Relaxed structures from a DFT study of these cases:
- an O vacancy with 2 N in place of 2 O beside it near the interface of amorphous Al2O3 on amorphous InGaZnO4
- an O vacancy near the interface of amorphous Al2O3 on amorphous InGaZnO4

They can include metastable forms and reference structures, such as a clean host or a free molecule. Learned potentials proposed many of the starting structures, and made any amorphous part.

A periodic cell (Al52Ga20In20N2O155Zn20, charge +3, net moment 1 μB), relaxed in r2SCAN:
269
Lattice="11 0 0 0 11 0 0 0 25.6374" pbc="T T T"
Ga 8.264 3.736 0.103
O 7.577 9.471 0.199
O 0.277 9.9 0.222
In 2.601 3.974 0.489
O 5.713 7.195 0.649
Zn 6.835 0.149 0.743
Zn 3.502 0.556 0.678
In 9.412 9.091 1.037
Ga 5.693 5.31 1.079
In 3.599 7.542 1.074
O 1.417 7.726 1.131
O 5.804 3.227 1.155
O 8.989 5.22 1.165
In 0.01 6.15 1.216
O 3.845 5.406 1.324
Zn 0.095 2.885 1.606
O 9.135 3.018 1.619
O 3.326 9.838 1.612
O 0.265 0.969 1.684
O 3.007 2.209 1.653
Zn 1.452 9.64 1.829
O 0.939 4.48 2.211
O 5.762 0.293 2.389
O 8.744 10.609 2.437
O 9.632 7.521 2.518
Ga 5.803 2.137 2.567
O 6.392 5.569 2.861
Zn 8.418 5.857 3.026
Ga 10.323 0.281 3.088
O 4.282 7.723 3.096
Ga 2.845 2.045 3.463
O 0.372 9.73 3.482
In 4.23 9.902 3.518
Zn 8.88 2.911 3.569
O 7.21 2.079 3.745
O 1.023 6.721 3.7
O 4.605 2.699 3.889
Zn 4.974 4.721 3.964
Ga 1.331 4.885 4.003
Ga 10.707 7.984 3.973
In 7.336 10.927 4.119
O 2.875 0.388 4.208
O 9.368 4.592 4.283
Zn 2.843 7.141 4.255
In 5.998 7.349 4.304
O 1.636 3.028 4.392
O 10.102 1.486 4.459
O 5.979 9.414 4.515
O 3.201 5.217 4.584
O 7.91 6.918 4.97
Zn 1.551 10.198 5.045
O 2.912 8.844 5.139
O 8.744 10.073 5.445
Ga 5.693 2.46 5.517
O 6.173 4.255 5.517
Zn 0.139 2.961 5.675
O 10.634 8.152 5.774
O 6.611 0.953 5.929
O 0.85 4.931 5.936
In 8.261 5.02 5.968
O 5.056 6.846 6.15
In 9.729 0.561 6.448
In 2.796 4.098 6.412
O 4.131 2.369 6.593
In 8.63 8.261 6.566
Zn 0.261 6.562 6.746
O 0.777 10.772 6.741
In 3.844 8.306 6.935
O 9.734 2.626 7.02
Zn 2.745 0.941 7.061
O 1.511 2.535 7.185
O 4.143 10.419 7.31
Zn 5.645 5.409 7.372
O 9.362 6.35 7.374
O 1.708 7.7 7.635
In 6.324 10.857 7.641
O 7.415 4.45 7.796
O 7.022 8.863 7.792
Ga 0.782 9.311 7.902
O 8.421 0.441 8.138
O 4.007 4.53 8.083
In 8.08 2.579 8.48
O 6.059 1.888 8.616
Ga 4.382 2.712 8.558
O 10.109 9.104 8.698
In 0.272 3.079 8.768
Zn 8.508 5.577 9.012
O 4.162 8.336 9.044
O 3.289 1.19 9.109
Ga 3.833 10.24 9.213
O 5.953 6.122 9.281
O 1.921 9.817 9.335
O 9.473 3.879 9.564
Zn 2.243 7.603 9.595
In 6.282 8.166 9.62
O 10.848 1.284 9.813
O 5.642 10.406 9.875
O 1.693 3.935 10.021
In 9.313 10.919 9.977
Zn 1.592 0.557 10.09
O 8.326 7.12 10.226
Ga 10.006 7.948 10.211
Ga 4.691 5.252 10.285
O 4.536 3.385 10.404
O 0.5 6.951 10.437
Zn 6.099 1.343 10.519
O 8.041 1.557 10.595
O 3.207 6.36 10.748
Ga 2.848 3.009 11.191
O 9.746 9.422 11.377
In 9.362 2.902 11.509
In 1.238 5.34 11.641
O 2.149 1.398 11.707
O 3.357 9.285 11.752
Zn 7.518 6.315 11.89
Ga 4.219 7.463 11.945
O 5.907 8.423 11.94
O 5.454 5.875 12.012
O 5.085 1.135 12.136
Zn 5.036 10.227 12.145
O 8.134 4.492 12.189
O 0.095 3.569 12.279
O 2.866 4.183 12.604
O 9.94 1.148 12.887
Ga 0.85 1.292 12.986
O 8.303 7.752 13.239
Ga 9.8 8.954 13.181
Ga 2.276 9.112 13.263
Zn 4.401 4.932 13.418
O 0.547 8.261 13.409
O 3.26 7.325 13.477
O 0.43 5.598 13.629
Ga 5.375 1.945 13.65
O 6.012 3.587 13.785
Al 7.7 4.181 13.835
Ga 6.692 8.472 13.751
O 1.483 10.755 13.836
O 6.264 10.243 13.999
Al 0.042 3.939 14.086
O 0.892 2.402 14.407
Al 0.638 6.973 14.634
N 9.222 3.455 14.725
O 9.543 9.897 14.73
N 7.5 5.646 14.937
In 9.504 0.983 14.954
O 3.135 9.255 15.034
O 5.766 7.635 15.212
O 4.171 5.679 15.287
Al 3.65 7.523 15.283
O 5.21 1.429 15.38
Al 1.972 10.471 15.564
Al 6.177 10.926 15.623
O 2.003 6.751 15.677
O 10.292 7.262 15.713
O 3.072 3.401 15.8
Al 5.828 5.769 15.881
O 0.618 4.238 16.006
Al 2.445 5.048 16.047
Al 8.712 6.549 16.041
Al 1.421 2.503 16.12
O 7.787 0.431 16.161
O 2.296 0.991 16.311
Al 9.921 8.969 16.263
O 8.228 8.261 16.402
O 0.571 9.698 16.369
Al 4.572 2.787 16.47
O 10.58 1.821 16.605
Al 9.753 3.476 16.718
O 5.775 4.101 16.703
O 5.572 9.752 16.772
Al 6.565 8.24 16.951
O 8.881 5.084 17.051
O 3.971 7.667 17.258
O 8.059 2.777 17.363
O 6.627 6.407 17.395
Al 7.274 4.307 17.628
O 2.814 10.179 17.747
Al 7.865 1.117 17.813
O 2.522 5.207 17.816
Al 4.254 9.3 17.862
O 4.306 1.966 17.968
O 1.564 2.587 18.061
Al 1.097 9.594 18.069
Al 2.66 1.037 18.169
Al 2.769 6.865 18.326
O 10.185 9.075 18.408
O 10.307 3.5 18.509
O 1.398 7.934 18.526
Al 10.883 1.765 18.642
O 6.455 0.491 18.661
O 9.318 0.752 18.737
Al 1.176 4.296 18.651
O 6.764 8.509 18.729
O 0.897 0.202 18.824
O 0.119 5.718 18.851
Al 7.223 6.787 19.152
Al 10.729 7.411 19.216
O 7.488 4.762 19.323
Al 9.472 5.02 19.262
O 8.97 6.817 19.268
Al 5.113 1.495 19.503
Al 9.489 10.236 19.616
O 4.587 9.338 19.656
Al 6.397 9.961 19.832
O 3.381 0.86 19.914
O 3.492 6.726 19.937
O 1.892 4.244 20.34
O 0.448 1.908 20.444
O 5.988 2.83 20.422
O 5.98 6.402 20.368
O 8.023 10.138 20.517
Al 0.969 0.189 20.712
Al 6.158 4.642 20.791
Al 4.866 7.761 20.76
O 2.054 9.74 20.819
O 5.638 0.37 20.939
O 0.132 7.46 20.942
O 9.78 4.679 20.968
O 10.465 10.307 21.039
Al 3.738 10.413 20.974
Al 2.967 5.471 21.062
Al 1.296 3.001 21.475
O 6.213 8.791 21.493
O 4.391 4.564 21.643
Al 1.661 8.16 21.749
Al 6.59 1.732 21.764
Al 0.078 5.785 21.815
O 3.625 8.293 21.988
O 1.853 6.299 22.147
Al 7.628 9.584 22.144
O 8.248 2.306 22.264
O 7.192 4.831 22.298
Al 8.874 4.151 22.416
O 0.991 0.433 22.526
O 2.69 2.432 22.481
O 0.486 4.006 22.641
Al 10.62 10.191 22.841
O 3.869 10.927 22.765
Al 4.134 3.344 22.905
O 9.085 9.051 22.985
O 7.111 0.101 23.108
O 5.596 2.341 23.128
O 9.831 5.992 23.062
Al 2.456 0.842 23.302
O 0.767 8.816 23.264
O 5.045 6.485 23.562
Al 4.152 7.947 23.621
Al 6.582 5.771 23.68
Al 5.363 10.858 23.731
Al 8.46 1.347 23.775
Al 9.305 7.457 23.777
O 9.949 0.444 24.147
O 9.31 3.696 24.177
O 7.602 7.149 24.201
O 5.382 9.15 24.233
Al 0.09 3.953 24.324
O 4.055 3.464 24.671
O 2.847 8.07 24.765
O 2.118 0.539 24.962
Al 5.682 2.624 25.034
Al 1.058 8.383 25.007
O 6.67 4.629 25.083
O 5.195 0.8 25.249
O 7.516 1.954 25.188
O 1.004 5.136 25.248
Al 6.561 8.214 25.175
O 0.519 2.556 25.303
O 10.267 7.631 25.268
Al 0.387 0.732 25.449

A periodic cell (Al52Ga20In20N2O155Zn20, charge +3, net moment 1 μB), relaxed in r2SCAN:
269
Lattice="11 0 0 0 11 0 0 0 25.6374" pbc="T T T"
Ga 8.277 3.731 0.077
O 7.624 9.457 0.227
O 0.342 9.971 0.215
In 2.606 3.987 0.486
O 5.754 7.156 0.6
Zn 3.538 0.594 0.721
Zn 6.807 0.081 0.798
O 9.042 5.236 1.099
Ga 5.716 5.287 1.097
In 3.653 7.554 1.066
O 1.483 7.779 1.137
In 9.474 9.16 1.11
O 5.867 3.226 1.176
O 3.869 5.415 1.324
In 0.077 6.198 1.265
O 3.05 2.256 1.646
Zn 0.046 2.948 1.579
O 9.085 3.038 1.622
O 3.416 9.839 1.582
O 0.266 1.035 1.671
Zn 1.537 9.706 1.8
O 0.942 4.482 2.241
O 5.778 0.337 2.396
O 9.696 7.524 2.534
O 8.809 10.607 2.547
Ga 5.892 2.16 2.615
O 6.44 5.571 2.865
Zn 8.469 5.851 2.979
Ga 10.399 0.341 3.126
O 4.393 7.74 3.078
O 0.444 9.758 3.439
Ga 2.925 2.089 3.453
In 4.373 9.928 3.481
Zn 8.941 2.908 3.597
O 1.121 6.726 3.662
O 7.263 2.078 3.823
O 4.671 2.735 3.91
Ga 10.816 7.993 3.946
Zn 5.017 4.76 4.015
Ga 1.367 4.877 4.019
O 2.998 0.409 4.124
Zn 2.935 7.16 4.242
O 9.369 4.625 4.255
In 6.106 7.383 4.289
In 7.507 10.994 4.316
O 1.731 3.026 4.427
O 10.151 1.546 4.458
O 6.128 9.452 4.495
O 3.235 5.24 4.627
Zn 1.679 10.239 4.923
O 7.998 6.964 4.978
O 3.043 8.882 5.091
Ga 5.71 2.473 5.565
O 6.196 4.264 5.551
Zn 0.157 2.821 5.657
O 10.749 8.158 5.734
O 8.875 10.212 5.7
O 0.826 4.878 5.898
In 8.281 5.046 5.949
O 6.626 0.993 6.048
O 5.153 6.821 6.121
In 2.775 4.086 6.423
O 4.13 2.395 6.632
In 8.724 8.29 6.584
Zn 0.301 6.521 6.686
O 1.012 10.79 6.657
In 4.002 8.326 6.881
In 9.909 0.448 6.995
Zn 2.765 0.92 7.043
O 9.703 2.589 7.078
O 1.502 2.55 7.206
O 9.429 6.327 7.343
O 4.234 10.406 7.328
Zn 5.668 5.408 7.4
O 1.881 7.597 7.465
Ga 0.948 9.198 7.62
In 6.388 10.831 7.733
O 7.425 4.479 7.79
O 7.012 8.804 7.766
O 3.993 4.536 8.16
O 10.195 9.112 8.218
O 8.34 0.444 8.443
In 8.014 2.606 8.537
Ga 4.32 2.678 8.607
O 6.005 1.928 8.726
In 0.156 3.079 8.731
Zn 8.558 5.548 8.979
O 4.208 8.286 9.024
O 3.28 1.124 9.085
O 10.863 1.03 9.208
O 1.954 9.695 9.215
Ga 3.874 10.184 9.219
O 5.877 6.069 9.376
Zn 2.285 7.627 9.465
O 9.422 3.892 9.649
In 6.299 8.111 9.62
Ga 10.014 8.092 9.744
Zn 1.547 0.465 9.875
O 1.619 3.927 9.945
O 5.659 10.357 9.917
O 0.415 6.977 10.026
O 8.381 7.211 9.973
Ga 4.452 5.222 10.125
In 9.332 0.249 10.388
O 4.32 3.381 10.492
Zn 6.028 1.314 10.58
O 7.953 1.783 10.72
O 3.059 6.36 10.742
O 9.699 9.337 11.051
Ga 2.649 2.959 11.19
In 0.984 5.43 11.273
O 2.002 1.301 11.534
In 8.929 3.259 11.804
O 3.451 9.295 11.764
O 7.823 5.001 11.936
Zn 8.319 6.824 11.851
Ga 4.173 7.417 11.966
O 5.935 8.246 11.983
O 10.878 3.554 12.102
O 5.064 5.706 12.177
Zn 5.111 10.228 12.239
O 5.263 1.128 12.284
O 10.173 0.384 12.472
O 2.344 4.016 12.722
Ga 0.868 1.009 12.916
Ga 9.995 9.398 12.926
Al 6.481 5.053 13.024
O 8.488 8.094 13.203
O 0.376 5.703 13.258
O 0.578 8.399 13.273
Ga 2.368 9.137 13.287
Zn 3.89 4.69 13.54
O 3.179 7.361 13.487
N 8.021 2.205 13.598
Ga 6.093 1.964 13.664
O 5.595 3.712 13.7
Al 0.703 3.959 13.654
Ga 6.745 8.418 13.754
O 1.641 10.729 13.934
O 6.294 10.164 14.031
O 0.666 2.247 14.207
Al 0.619 6.986 14.387
N 7.164 5.829 14.618
O 9.594 9.998 14.643
In 9.277 1.005 14.818
O 3.16 9.246 15.129
O 5.729 7.635 15.237
O 4.036 5.697 15.293
Al 3.539 7.512 15.3
O 5.369 1.443 15.354
O 10.196 7.169 15.401
O 0.796 4.299 15.506
O 1.876 6.766 15.593
Al 6.161 10.877 15.639
O 3.026 3.341 15.745
Al 8.608 6.45 15.706
Al 1.939 10.39 15.7
Al 5.705 5.745 15.847
Al 1.246 2.525 15.942
Al 2.393 5.051 15.99
Al 9.875 8.87 15.956
O 7.784 0.249 16.255
O 10.349 2.061 16.336
O 8.22 8.158 16.293
O 2.027 1.001 16.352
Al 4.539 2.697 16.371
O 0.466 9.57 16.417
O 5.639 4.102 16.662
O 8.714 4.938 16.673
O 5.539 9.707 16.792
Al 6.569 8.206 16.928
Al 9.426 3.361 16.992
O 3.916 7.633 17.251
O 7.795 2.709 17.353
O 6.598 6.326 17.368
Al 7.124 4.349 17.572
O 2.696 10.147 17.683
Al 7.789 1.026 17.833
O 2.487 5.212 17.767
Al 4.172 9.288 17.813
O 4.186 1.909 17.914
O 1.335 2.658 18.044
Al 2.524 1.03 18.146
Al 0.955 9.531 18.143
Al 2.764 6.847 18.342
O 1.36 7.851 18.551
O 6.376 0.436 18.679
O 9.293 0.756 18.745
O 9.969 3.402 18.662
Al 1.317 4.315 18.744
O 6.816 8.461 18.702
O 10.222 9.03 18.684
Al 10.819 1.805 18.846
O 0.846 0.229 18.856
O 0.096 5.565 18.971
Al 7.227 6.74 19.123
O 7.476 4.708 19.288
O 8.973 6.709 19.284
Al 10.716 7.337 19.291
Al 5.018 1.439 19.468
Al 9.427 4.946 19.473
O 4.56 9.283 19.601
Al 9.475 10.257 19.696
Al 6.37 9.904 19.815
O 3.293 0.805 19.904
O 3.509 6.678 19.935
O 5.98 6.348 20.332
O 5.935 2.762 20.4
O 2.028 4.191 20.373
O 0.465 1.939 20.538
O 7.978 10.175 20.537
Al 4.878 7.721 20.732
Al 0.992 0.185 20.761
Al 6.123 4.588 20.776
O 2.009 9.693 20.805
O 5.539 0.295 20.932
O 0.119 7.383 21.016
Al 3.725 10.338 20.996
Al 3.028 5.468 21.118
O 10.431 10.412 21.12
O 9.727 4.682 21.176
O 6.237 8.729 21.433
Al 1.391 2.993 21.545
Al 6.517 1.63 21.736
O 4.429 4.532 21.669
Al 1.651 8.148 21.782
Al 0.145 5.765 21.954
O 3.663 8.342 21.955
Al 7.626 9.527 22.145
O 8.201 2.172 22.219
O 1.936 6.327 22.174
O 7.158 4.759 22.283
Al 8.729 3.907 22.4
O 2.77 2.389 22.491
O 1.046 0.416 22.567
O 0.644 4.057 22.67
O 3.867 10.871 22.809
Al 4.184 3.321 22.939
Al 10.63 10.206 22.892
O 9.097 9.023 22.989
O 7.086 0.036 23.101
O 5.611 2.282 23.131
Al 2.501 0.835 23.347
O 0.775 8.821 23.286
O 10.169 6.031 23.369
O 5.075 6.489 23.466
Al 4.186 7.951 23.597
Al 6.596 5.753 23.667
Al 8.413 1.248 23.775
Al 5.362 10.826 23.768
Al 9.385 7.469 23.858
O 9.945 0.442 24.149
O 9.275 3.707 24.102
O 7.657 7.113 24.171
O 5.446 9.113 24.223
Al 0.039 4.155 24.305
O 4.101 3.461 24.691
O 2.888 8.091 24.744
O 2.143 0.665 25.01
Al 1.097 8.421 25.035
Al 5.716 2.604 25.061
O 6.676 4.609 25.061
O 7.528 1.944 25.162
Al 6.634 8.19 25.173
O 5.219 0.78 25.268
O 0.439 2.666 25.268
O 1.067 5.204 25.294
O 10.286 7.727 25.365
Al 0.398 0.826 25.456

A periodic cell (Al52Ga20In20N2O155Zn20, charge +3, net moment 1 μB), relaxed in r2SCAN:
269
Lattice="11 0 0 0 11 0 0 0 25.6374" pbc="T T T"
Ga 8.273 3.722 0.072
O 7.6 9.444 0.234
O 0.342 9.971 0.221
In 2.598 3.984 0.453
O 5.743 7.144 0.609
Zn 3.527 0.608 0.727
Zn 6.858 0.123 0.796
O 9.016 5.244 1.11
Ga 5.707 5.278 1.075
In 3.644 7.541 1.081
In 9.459 9.167 1.075
O 5.828 3.227 1.153
O 1.476 7.784 1.173
O 3.86 5.398 1.334
In 0.051 6.215 1.284
Zn 0.057 2.98 1.57
O 9.092 3.053 1.621
O 3.371 9.877 1.616
O 0.263 1.06 1.674
O 3.034 2.272 1.664
Zn 1.496 9.709 1.83
O 0.908 4.527 2.264
O 5.788 0.332 2.428
O 8.746 10.686 2.432
Ga 5.824 2.177 2.59
O 9.641 7.563 2.551
O 6.423 5.586 2.851
Zn 8.438 5.882 2.985
Ga 10.334 0.363 3.076
O 4.336 7.753 3.086
Ga 2.864 2.118 3.467
O 0.37 9.796 3.457
In 4.264 9.948 3.52
Zn 8.889 2.967 3.573
O 1.042 6.782 3.715
O 7.221 2.138 3.776
O 4.625 2.764 3.897
Zn 4.977 4.786 3.959
Ga 1.341 4.94 4.028
Ga 10.725 8.046 3.986
In 7.352 10.985 4.147
O 2.912 0.456 4.195
Zn 2.875 7.192 4.236
O 9.385 4.651 4.27
In 6.045 7.396 4.296
O 1.671 3.088 4.414
O 10.113 1.549 4.461
O 6.003 9.46 4.536
O 3.212 5.277 4.606
O 7.941 6.978 4.989
Zn 1.573 10.276 4.993
O 2.933 8.916 5.083
Ga 5.715 2.535 5.519
O 6.188 4.332 5.513
O 8.77 10.142 5.452
Zn 0.15 3.001 5.653
O 10.661 8.225 5.784
O 6.611 1.019 5.941
O 0.855 4.982 5.951
In 8.291 5.078 5.962
O 5.063 6.913 6.124
In 2.799 4.162 6.44
In 9.752 0.624 6.468
O 4.156 2.451 6.611
In 8.656 8.33 6.576
Zn 0.284 6.621 6.741
O 0.807 10.848 6.686
In 3.873 8.395 6.881
Zn 2.747 1.015 7.017
O 9.728 2.701 7.005
O 1.517 2.574 7.148
Zn 5.669 5.484 7.335
O 4.133 10.512 7.265
O 9.394 6.402 7.382
O 1.757 7.781 7.553
In 6.348 10.913 7.64
O 7.421 4.502 7.781
O 7.022 8.911 7.766
Ga 0.788 9.368 7.806
O 8.416 0.511 8.136
O 4.05 4.606 8.101
In 8.07 2.635 8.492
O 10.08 9.183 8.541
Ga 4.41 2.771 8.558
O 6.068 1.942 8.653
In 0.239 3.087 8.726
Zn 8.522 5.594 8.992
O 4.17 8.427 9.005
O 3.3 1.258 9.145
O 5.934 6.204 9.244
Ga 3.857 10.339 9.156
O 1.934 9.851 9.28
Zn 2.291 7.779 9.521
O 10.896 1.221 9.589
O 9.464 3.905 9.583
In 6.266 8.241 9.599
O 1.815 3.941 9.8
O 5.668 10.45 9.8
In 9.307 0.009 9.984
Ga 9.929 8.021 10.008
Zn 1.584 0.55 10.093
Ga 4.645 5.312 10.188
O 0.457 7.071 10.158
O 8.294 7.161 10.161
O 4.521 3.446 10.414
Zn 6.099 1.332 10.552
O 8.047 1.607 10.604
O 3.139 6.433 10.685
Ga 2.842 2.955 11.068
In 1.184 5.466 11.183
O 9.732 9.419 11.259
In 9.3 2.952 11.605
O 2.128 1.387 11.716
O 0.181 3.637 11.837
Zn 7.448 6.361 11.81
O 3.322 9.28 11.848
O 5.373 5.917 11.934
Ga 4.201 7.498 11.936
O 5.872 8.478 11.936
O 5.167 1.144 12.196
O 8.015 4.527 12.154
Zn 4.979 10.272 12.298
O 2.664 4.173 12.513
O 10.059 1.178 12.744
Ga 9.764 8.86 13.023
Ga 0.881 1.136 13.057
O 8.246 7.708 13.163
Al 1.077 3.911 13.307
O 0.528 8.189 13.309
Ga 2.229 9.068 13.324
Zn 4.15 5.08 13.407
O 0.567 5.533 13.45
O 3.309 7.19 13.502
Ga 5.803 1.919 13.688
O 5.512 3.741 13.724
Al 7.227 4.155 13.652
Ga 6.65 8.428 13.761
N 7.71 2.338 13.984
O 1.44 10.671 13.957
O 6.218 10.179 14.068
O 1.07 2.519 14.272
Al 0.628 6.858 14.515
O 9.483 9.886 14.503
In 9.192 0.983 14.75
N 7.397 5.515 14.889
O 3.02 9.136 15.079
O 5.741 7.572 15.225
Al 3.589 7.437 15.344
O 5.248 1.397 15.402
O 4.094 5.645 15.424
O 10.197 7.192 15.454
O 1.906 6.654 15.668
Al 1.894 10.361 15.723
Al 6.141 10.878 15.694
O 2.984 3.364 15.875
Al 5.779 5.683 15.91
Al 8.658 6.448 15.901
Al 9.825 8.914 15.953
Al 1.292 2.486 16.085
O 10.42 1.953 16.188
Al 2.425 5.015 16.198
O 7.795 0.192 16.254
O 2.116 0.957 16.345
O 8.213 8.178 16.329
Al 4.522 2.706 16.445
O 0.39 9.614 16.435
O 0.625 4.196 16.492
O 5.749 4.016 16.732
O 5.499 9.684 16.804
Al 9.857 3.478 16.913
O 8.858 4.984 16.895
Al 6.549 8.193 16.943
O 8.084 2.681 17.28
O 3.908 7.624 17.284
O 6.63 6.35 17.389
Al 7.293 4.201 17.59
O 2.674 10.088 17.672
Al 7.896 1.033 17.815
O 2.578 5.188 17.938
Al 4.163 9.263 17.868
O 4.219 1.865 17.952
Al 2.558 0.97 18.196
O 1.432 2.465 18.182
Al 0.924 9.498 18.16
Al 2.767 6.846 18.413
Al 1.148 4.263 18.579
O 1.355 7.844 18.581
O 6.457 0.451 18.675
O 10.182 3.386 18.691
O 6.816 8.466 18.713
O 10.196 8.996 18.702
O 9.348 0.726 18.785
O 0.858 0.129 18.946
Al 10.882 1.731 18.949
O 0.046 5.621 18.941
Al 7.218 6.738 19.131
O 7.513 4.627 19.305
Al 10.69 7.331 19.332
O 8.936 6.714 19.387
Al 5.059 1.397 19.481
Al 9.432 4.941 19.464
O 4.581 9.261 19.635
Al 9.491 10.226 19.735
Al 6.399 9.894 19.822
O 3.345 0.729 19.921
O 3.51 6.708 19.997
O 1.886 4.208 20.331
O 5.98 6.307 20.323
O 5.948 2.726 20.417
O 0.448 1.839 20.647
O 7.994 10.158 20.571
Al 0.992 0.103 20.835
Al 6.128 4.55 20.756
Al 4.897 7.685 20.777
O 5.583 0.258 20.942
O 2.031 9.643 20.865
Al 3.744 10.286 21.034
Al 2.981 5.413 21.061
O 0.126 7.354 21.052
O 9.743 4.647 21.175
O 10.432 10.33 21.175
Al 1.375 2.995 21.522
O 6.266 8.681 21.46
O 4.401 4.495 21.622
Al 6.528 1.603 21.749
Al 1.664 8.098 21.812
Al 0.167 5.72 21.946
O 3.695 8.342 21.997
O 8.208 2.14 22.233
O 1.958 6.288 22.188
Al 7.636 9.501 22.169
O 7.158 4.727 22.275
Al 8.732 3.876 22.388
O 2.756 2.359 22.463
O 1.051 0.319 22.643
O 0.655 4.031 22.692
O 3.888 10.872 22.834
Al 4.168 3.299 22.906
Al 10.63 10.15 22.945
O 9.092 8.992 23.041
O 7.091 0.011 23.136
O 5.612 2.276 23.134
O 0.764 8.75 23.323
Al 2.507 0.825 23.357
O 10.203 5.984 23.393
O 5.083 6.456 23.479
Al 4.194 7.916 23.623
Al 6.606 5.724 23.654
Al 8.414 1.228 23.79
Al 5.369 10.799 23.8
Al 9.403 7.425 23.868
O 9.263 3.692 24.104
O 9.938 0.425 24.185
O 7.671 7.071 24.191
O 5.443 9.086 24.245
Al 0.02 4.198 24.301
O 4.082 3.448 24.665
O 2.896 8.069 24.776
O 2.145 0.697 25.027
Al 5.703 2.6 25.039
O 6.672 4.585 25.054
Al 1.105 8.399 25.06
O 7.525 1.923 25.184
Al 6.638 8.161 25.176
O 5.22 0.774 25.291
O 0.435 2.692 25.274
O 1.058 5.222 25.316
Al 0.395 0.842 25.448
O 10.284 7.703 25.389
